Relaxed structures: P6/mmm YB2(10-11) on Fd-3m MgCu2(100)

3 cells of YB2(10-11) on 2 of MgCu2(100), with [01-1-1] along [001]; the film is strained by +2.2% and −0.7% in the plane and −0.2% along its normal. The learned potential PET-MAD placed the film on the substrate, for up to three pairs of terminations. DFT then relaxed up to 6 Å on each side of the interface, with the rest of the substrate held and the rest of the film rigid, and the same atoms of each slab alone.

The interface (36 B, 28 Cu, 14 Mg and 18 Y atoms), relaxed in r2SCAN+rVV10:
96
Lattice="4.9071 4.9071 0 -4.9071 4.9071 0 0 0 38.4" pbc="T T F"
Mg -2.454 4.9 7.01
Mg 2.453 4.9 7.01
Cu 0.003 1.243 7.773
Cu 0.002 3.662 7.772
Cu 0.003 6.15 7.773
Cu 0.002 8.569 7.772
Mg -2.457 7.356 8.647
Mg 2.45 7.356 8.647
Cu -3.684 4.904 9.483
Cu -1.228 4.904 9.476
Cu 1.223 4.904 9.483
Cu 3.679 4.904 9.476
Mg -0.003 2.452 10.355
Mg -0.003 7.359 10.355
Cu -2.453 3.681 11.204
Cu 2.454 3.681 11.204
Cu -2.453 6.128 11.206
Cu 2.455 6.128 11.206
Mg -0.002 4.906 12.07
Mg 4.905 4.906 12.07
Cu -1.227 2.454 12.912
Cu 1.227 2.454 12.912
Cu -1.227 7.361 12.912
Cu 1.227 7.361 12.912
Mg -2.454 4.931 13.752
Mg 2.449 4.931 13.751
Cu -0.002 8.566 14.547
Cu -0.002 1.241 14.644
Cu -0.002 6.105 14.649
Cu -0.003 3.7 14.725
Mg -2.393 2.505 15.455
Mg 2.387 2.505 15.454
Cu -3.712 4.78 16.233
Cu 3.701 4.78 16.23
Cu -1.328 5.026 16.45
Cu 1.319 5.026 16.452
Mg -0.005 7.207 17.207
Mg -0.006 3.201 17.741
Cu -3.02 6.352 17.777
Cu 3.01 6.35 17.777
Cu -2.869 3.642 18.142
Cu 2.86 3.643 18.143
B -1.632 2.696 19.607
B 1.621 2.696 19.607
Y -0.006 0.439 19.701
B -0.006 7.64 19.671
Y -1.581 5.434 19.808
Y 1.569 5.434 19.808
B -0.006 3.244 20.283
B -3.276 3.288 20.286
B 3.264 3.288 20.287
B -0.006 4.432 21.779
B -3.27 4.462 21.764
B 3.257 4.462 21.764
Y -1.639 2.248 22.135
Y 1.627 2.248 22.135
Y -0.006 7.169 22.144
B -0.006 0.112 22.501
B -1.642 5.015 22.517
B 1.629 5.015 22.517
B -0.007 1.267 24.048
B -1.641 6.174 24.052
B 1.628 6.174 24.052
Y -3.277 4.001 24.425
Y -0.006 4.001 24.425
Y 3.266 4.001 24.425
B -1.643 1.831 24.801
B 1.629 1.831 24.801
B -0.007 6.738 24.801
B -1.643 2.996 26.338
B 1.628 2.996 26.338
B -0.007 7.903 26.338
Y -0.006 0.828 26.715
Y -1.642 5.735 26.715
Y 1.63 5.735 26.715
B -3.278 3.571 27.08
B -0.007 3.571 27.08
B 3.264 3.571 27.08
B -3.279 4.728 28.668
B -0.007 4.728 28.668
B 3.264 4.728 28.668
Y -1.643 2.58 28.955
Y 1.629 2.58 28.955
Y -0.007 7.487 28.955
B -0.007 0.352 29.372
B -1.643 5.259 29.372
B 1.629 5.259 29.372
B -0.007 1.65 30.97
B -1.642 6.557 30.97
B 1.629 6.557 30.97
B -1.643 2.187 31.399
B 1.629 2.187 31.399
Y -3.276 4.392 31.414
Y -0.004 4.392 31.414
Y 3.267 4.392 31.414
B -0.007 7.094 31.399

The strained slab of P6/mmm YB2(10-11) alone (36 B and 18 Y atoms), relaxed in r2SCAN+rVV10:
54
Lattice="4.9071 4.9071 0 -4.9071 4.9071 0 0 0 25.6" pbc="T T F"
Y -0.009 0.496 6.976
B -1.645 2.685 6.983
B 1.627 2.685 6.983
Y -1.645 5.403 6.976
Y 1.627 5.403 6.976
B -0.008 7.592 6.983
B -0.009 3.238 7.455
B -1.645 8.145 7.454
B 1.627 8.145 7.455
B -3.281 4.496 8.994
B -0.008 4.496 8.994
B 3.262 4.496 8.993
Y -1.645 2.26 9.405
Y 1.627 2.26 9.405
Y -0.009 7.167 9.405
B -0.009 0.128 9.723
B -1.645 5.034 9.723
B 1.627 5.035 9.723
B -0.009 1.274 11.282
B -1.645 6.181 11.281
B 1.626 6.182 11.282
Y -3.28 4.002 11.654
Y -0.008 4.002 11.654
Y 3.263 4.002 11.654
B -1.646 1.833 12.031
B 1.626 1.833 12.031
B -0.01 6.74 12.031
B -1.646 2.997 13.568
B 1.626 2.997 13.568
B -0.01 7.904 13.568
Y -0.008 0.83 13.945
Y -1.644 5.737 13.945
Y 1.627 5.737 13.945
B -3.281 3.572 14.31
B -0.01 3.572 14.31
B 3.262 3.572 14.31
B -3.281 4.729 15.897
B -0.01 4.729 15.897
B 3.262 4.729 15.897
Y -1.645 2.581 16.185
Y 1.626 2.581 16.185
Y -0.01 7.489 16.185
B -0.009 0.353 16.602
B -1.645 5.261 16.602
B 1.626 5.261 16.602
B -0.009 1.651 18.2
B -1.645 6.559 18.2
B 1.626 6.559 18.2
B -1.645 2.188 18.629
B 1.626 2.188 18.629
Y -3.279 4.394 18.644
Y -0.007 4.394 18.644
Y 3.264 4.394 18.644
B -0.009 7.096 18.629

The interface (36 B, 28 Cu, 14 Mg and 18 Y atoms), relaxed in r2SCAN+rVV10:
96
Lattice="4.9071 4.9071 0 -4.9071 4.9071 0 0 0 38.4" pbc="T T F"
Cu -0.004 1.273 7.016
Cu -0.001 3.638 7.016
Cu -0.004 6.18 7.016
Cu -0.001 8.545 7.016
Mg 2.447 2.456 7.684
Mg 2.448 7.363 7.684
Cu -3.681 4.907 8.625
Cu -1.235 4.907 8.619
Cu 1.227 4.907 8.625
Cu 3.673 4.907 8.619
Mg -0.003 2.451 9.487
Mg -0.003 7.359 9.487
Cu -2.454 3.679 10.322
Cu 2.453 3.679 10.322
Cu -2.455 6.136 10.321
Cu 2.452 6.136 10.321
Mg -0.001 4.905 11.2
Mg -0.001 9.812 11.2
Cu -1.227 2.454 12.039
Cu 1.227 2.454 12.039
Cu -1.227 7.361 12.039
Cu 1.227 7.361 12.039
Mg -2.448 4.913 12.897
Mg 2.447 4.911 12.894
Cu -0.002 3.68 13.749
Cu 0 6.129 13.712
Cu 0.004 8.577 13.742
Cu 0.001 1.207 13.753
Mg -2.436 2.47 14.598
Mg 2.437 2.469 14.603
Cu -3.635 4.849 15.471
Cu 3.632 4.848 15.456
Cu -1.232 4.947 15.474
Cu 1.229 4.943 15.471
Mg 0.002 2.498 16.243
Mg -0.001 7.372 16.201
Cu 2.51 6.298 17.128
Cu -2.513 6.286 17.151
Cu -2.132 3.809 17.488
Cu 2.17 3.797 17.475
Mg -0.033 9.732 17.687
Mg 0.026 5.124 17.87
B -1.629 4.606 19.599
B 1.717 4.606 19.591
Y 0.047 2.377 19.67
Y -1.582 7.31 19.737
Y 1.671 7.309 19.739
B 0.05 9.514 19.882
B -3.243 5.144 20.308
B 0.045 5.15 20.257
B 3.338 5.143 20.302
B -3.226 6.34 21.756
B 0.046 6.317 21.753
B 3.32 6.341 21.754
Y -1.585 4.103 22.124
Y 1.679 4.104 22.121
Y 0.046 8.997 22.223
B 0.047 1.979 22.49
B -1.59 6.885 22.491
B 1.683 6.884 22.489
B 0.047 3.141 24.04
B -1.6 8.035 24.053
B 1.693 8.034 24.054
Y -3.224 5.861 24.42
Y 0.047 5.861 24.42
Y 3.319 5.861 24.42
B -1.59 3.692 24.796
B 1.681 3.692 24.796
B 0.046 8.599 24.796
B -1.59 4.856 26.333
B 1.681 4.856 26.333
B 0.046 9.763 26.333
Y 0.047 2.688 26.71
Y -1.589 7.596 26.71
Y 1.683 7.596 26.71
B -3.225 5.431 27.075
B 0.046 5.431 27.075
B 3.317 5.431 27.075
B -1.59 1.681 28.663
B 1.682 1.681 28.663
B 0.046 6.588 28.663
Y -1.59 4.44 28.95
Y 1.682 4.44 28.95
Y 0.046 9.348 28.95
B 0.046 2.212 29.367
B -1.59 7.12 29.367
B 1.682 7.12 29.367
B -3.225 3.51 30.965
B 0.046 3.51 30.965
B 3.318 3.51 30.965
B -1.589 4.047 31.394
B 1.682 4.047 31.394
Y -3.223 6.253 31.409
Y 0.049 6.253 31.409
Y 3.32 6.253 31.409
B 0.046 8.954 31.394
